Relaxed structures: F-43m YNiBi(110) on R-3m B6As(10-11)

2 cells of YNiBi(110) on 2 of B6As(10-11), with [001] along [1-210]; the film is strained by −4.6% and −4.6% in the plane and +3.4% along its normal. The learned potential PET-MAD placed the film on the substrate, for up to three pairs of terminations. DFT then relaxed up to 6 Å on each side of the interface, with the rest of the substrate held and the rest of the film rigid, and the same atoms of each slab alone.

The interface (16 As, 96 B, 20 Bi, 20 Ni and 20 Y atoms), relaxed in r2SCAN+rVV10:
172
Lattice="-3.5378 5.0061 0 -7.0838 -5.0061 0 0 0 56" pbc="T T F"
As -6.36 -0.746 7.2
As -4.587 4.26 7.2
B -8.611 1.417 8.147
B -3.3 1.417 8.147
B -7.251 2.381 8.064
B -1.94 2.381 8.064
B -5.266 -1.924 8.478
B -7.105 0.684 8.479
B -1.794 0.684 8.479
B -3.493 3.082 8.478
B -7.905 -3.062 9.348
B -9.067 -1.422 9.347
B -3.756 -1.422 9.347
B -6.132 1.944 9.348
B -6.189 -3.205 9.431
B -8.625 0.242 9.433
B -3.314 0.242 9.433
B -4.416 1.801 9.431
B -5.207 -1.964 10.246
B -7.126 0.757 10.247
B -1.815 0.757 10.247
B -3.434 3.042 10.246
B -3.649 -2.576 10.708
B -1.876 2.43 10.708
B -5.094 -3.599 10.932
B -3.321 1.407 10.932
As -6.187 -0.618 11.334
As -0.876 -0.618 11.334
As -7.966 -1.876 12.291
As -2.655 -1.876 12.291
B -5.508 -3.893 12.652
B -3.735 1.113 12.652
B -6.973 -4.928 12.905
B -5.2 0.078 12.905
B -7.01 -3.26 13.363
B -8.951 -0.513 13.363
B -3.641 -0.513 13.363
B -5.237 1.746 13.363
B -5.508 -2.73 14.153
B -7.95 0.725 14.153
B -2.639 0.725 14.153
B -3.735 2.276 14.153
B -5.105 -1.017 14.301
B -6.201 0.533 14.301
B -0.89 0.533 14.301
B -3.332 3.989 14.301
B -6.973 -3.234 15.092
B -8.914 -0.487 15.092
B -3.604 -0.487 15.092
B -5.2 1.772 15.092
B -5.414 -3.826 15.55
B -3.641 1.18 15.55
B -6.878 -4.861 15.803
B -5.105 0.145 15.803
As -7.958 -1.871 16.163
As -2.648 -1.871 16.163
As -4.428 -3.129 17.138
As -2.655 1.877 17.138
B -5.508 -0.14 17.498
B -0.198 -0.14 17.498
B -6.973 -1.175 17.752
B -1.662 -1.175 17.752
B -5.414 -1.766 18.21
B -7.01 0.493 18.21
B -1.699 0.493 18.21
B -3.641 3.24 18.21
B -7.281 -3.983 19
B -9.723 -0.528 19
B -4.412 -0.528 19
B -5.508 1.023 19
B -6.878 -2.27 19.148
B -7.974 -0.719 19.148
B -2.663 -0.719 19.148
B -5.105 2.736 19.148
B -5.377 -1.74 19.938
B -6.973 0.519 19.938
B -1.662 0.519 19.938
B -3.604 3.266 19.938
B -5.414 -0.073 20.396
B -0.103 -0.073 20.396
B -6.878 -1.108 20.65
B -1.567 -1.108 20.65
As -4.427 -3.121 21.002
As -2.641 1.881 20.994
As -6.216 -4.359 21.988
As -4.408 0.613 21.96
B -7.296 -1.388 22.356
B -5.508 3.6 22.356
B -8.756 -2.419 22.579
B -6.971 2.568 22.586
B -8.799 -0.746 23.029
B -5.398 1.958 23.011
B -7.206 -3.004 23.089
B -3.48 -0.759 23.069
B -7.301 -0.237 23.848
B -4.415 3.193 23.836
B -6.226 -1.747 23.899
B -1.961 -0.249 23.896
B -6.849 1.421 23.923
B -2.7 3.055 23.93
B -4.467 -1.991 23.981
B -1.612 1.494 23.982
B -5.321 1.896 24.741
B -7.219 -2.943 24.831
B -3.429 -0.784 24.786
B -8.817 -0.676 24.751
B -5.441 3.549 25.236
B -7.297 -1.27 25.32
B -6.833 2.553 25.287
B -8.774 -2.305 25.37
As -6.229 -4.298 25.836
As -4.356 0.563 26.02
Ni -5.731 2.554 27.001
Y -5.001 -2.054 27.189
Y -1.68 0.298 27.165
Bi -7.031 0.155 27.6
Bi -3.065 2.961 27.622
Ni -9.539 0.395 28.001
Ni -5.925 -0.913 29.835
Bi -3.278 -0.947 29.839
Y -5.068 1.584 29.782
Ni -2.425 1.557 29.838
Bi -6.855 -3.401 29.969
Y -8.608 -0.916 30.139
Ni -5.938 2.817 32.231
Y -5.064 -2.157 32.252
Ni -9.486 0.324 32.346
Bi -6.781 0.338 32.288
Y -1.539 0.332 32.253
Bi -3.318 2.784 32.286
Bi -6.818 -3.451 34.622
Y -8.609 -0.917 34.623
Ni -5.934 -0.944 34.621
Bi -3.276 -0.949 34.622
Y -5.067 1.586 34.623
Ni -2.392 1.559 34.621
Y -5.069 -2.169 36.973
Ni -9.474 0.308 36.971
Bi -6.816 0.303 36.972
Y -1.527 0.334 36.973
Ni -5.932 2.811 36.971
Bi -3.274 2.806 36.972
Bi -6.818 -3.451 39.322
Y -8.609 -0.917 39.323
Ni -5.934 -0.944 39.321
Bi -3.276 -0.949 39.322
Y -5.067 1.586 39.323
Ni -2.392 1.559 39.321
Y -5.069 -2.169 41.672
Ni -9.474 0.308 41.67
Bi -6.816 0.303 41.672
Y -1.527 0.334 41.672
Ni -5.932 2.811 41.67
Bi -3.274 2.806 41.672
Bi -6.818 -3.451 44.021
Y -8.609 -0.917 44.022
Ni -5.934 -0.944 44.02
Bi -3.276 -0.949 44.021
Y -5.067 1.586 44.022
Ni -2.392 1.559 44.02
Bi -6.826 0.317 46.349
Bi -3.284 2.82 46.349
Y -5.069 -2.171 46.387
Ni -9.474 0.305 46.386
Y -1.527 0.332 46.387
Ni -5.932 2.808 46.386
Ni -5.902 -0.997 48.518
Ni -2.36 1.506 48.518
Y -8.615 -0.915 48.697
Y -5.073 1.588 48.697
Bi -6.834 -3.433 48.877
Bi -3.293 -0.929 48.877

The strained slab of F-43m YNiBi(110) alone (20 Bi, 20 Ni and 20 Y atoms), relaxed in r2SCAN+rVV10:
60
Lattice="-3.5378 5.0061 0 -7.0838 -5.0061 0 0 0 34.56" pbc="T T F"
Bi -6.784 0.27 6.476
Bi -3.242 2.773 6.476
Y -5.032 -2.209 6.772
Y -1.49 0.294 6.772
Ni -9.433 0.261 6.921
Ni -5.891 2.764 6.921
Y -8.609 -0.904 9.027
Y -5.067 1.599 9.027
Bi -6.827 -3.426 9.079
Ni -5.911 -0.966 9.061
Bi -3.285 -0.923 9.079
Ni -2.369 1.537 9.061
Y -5.059 -2.171 11.413
Ni -9.471 0.315 11.416
Bi -6.809 0.306 11.396
Y -1.517 0.332 11.413
Ni -5.929 2.818 11.416
Bi -3.267 2.809 11.396
Bi -6.814 -3.444 13.753
Y -8.605 -0.91 13.754
Ni -5.93 -0.936 13.752
Bi -3.272 -0.941 13.753
Y -5.063 1.593 13.754
Ni -2.388 1.567 13.752
Y -5.065 -2.161 16.104
Ni -9.47 0.315 16.102
Bi -6.812 0.311 16.103
Y -1.523 0.342 16.104
Ni -5.928 2.818 16.102
Bi -3.27 2.814 16.103
Bi -6.814 -3.444 18.453
Y -8.605 -0.91 18.453
Ni -5.93 -0.936 18.451
Bi -3.272 -0.941 18.453
Y -5.063 1.593 18.453
Ni -2.388 1.567 18.451
Y -5.065 -2.161 20.803
Ni -9.47 0.315 20.801
Bi -6.812 0.311 20.802
Y -1.523 0.342 20.803
Ni -5.928 2.818 20.801
Bi -3.27 2.814 20.802
Bi -6.814 -3.444 23.152
Y -8.605 -0.91 23.153
Ni -5.93 -0.936 23.151
Bi -3.272 -0.941 23.152
Y -5.063 1.593 23.153
Ni -2.388 1.567 23.151
Y -5.065 -2.164 25.518
Ni -9.47 0.313 25.517
Bi -6.822 0.324 25.48
Y -1.523 0.339 25.518
Ni -5.928 2.816 25.517
Bi -3.28 2.827 25.48
Ni -5.898 -0.989 27.648
Ni -2.356 1.514 27.648
Y -8.611 -0.907 27.828
Y -5.069 1.596 27.828
Bi -6.831 -3.425 28.008
Bi -3.289 -0.922 28.008
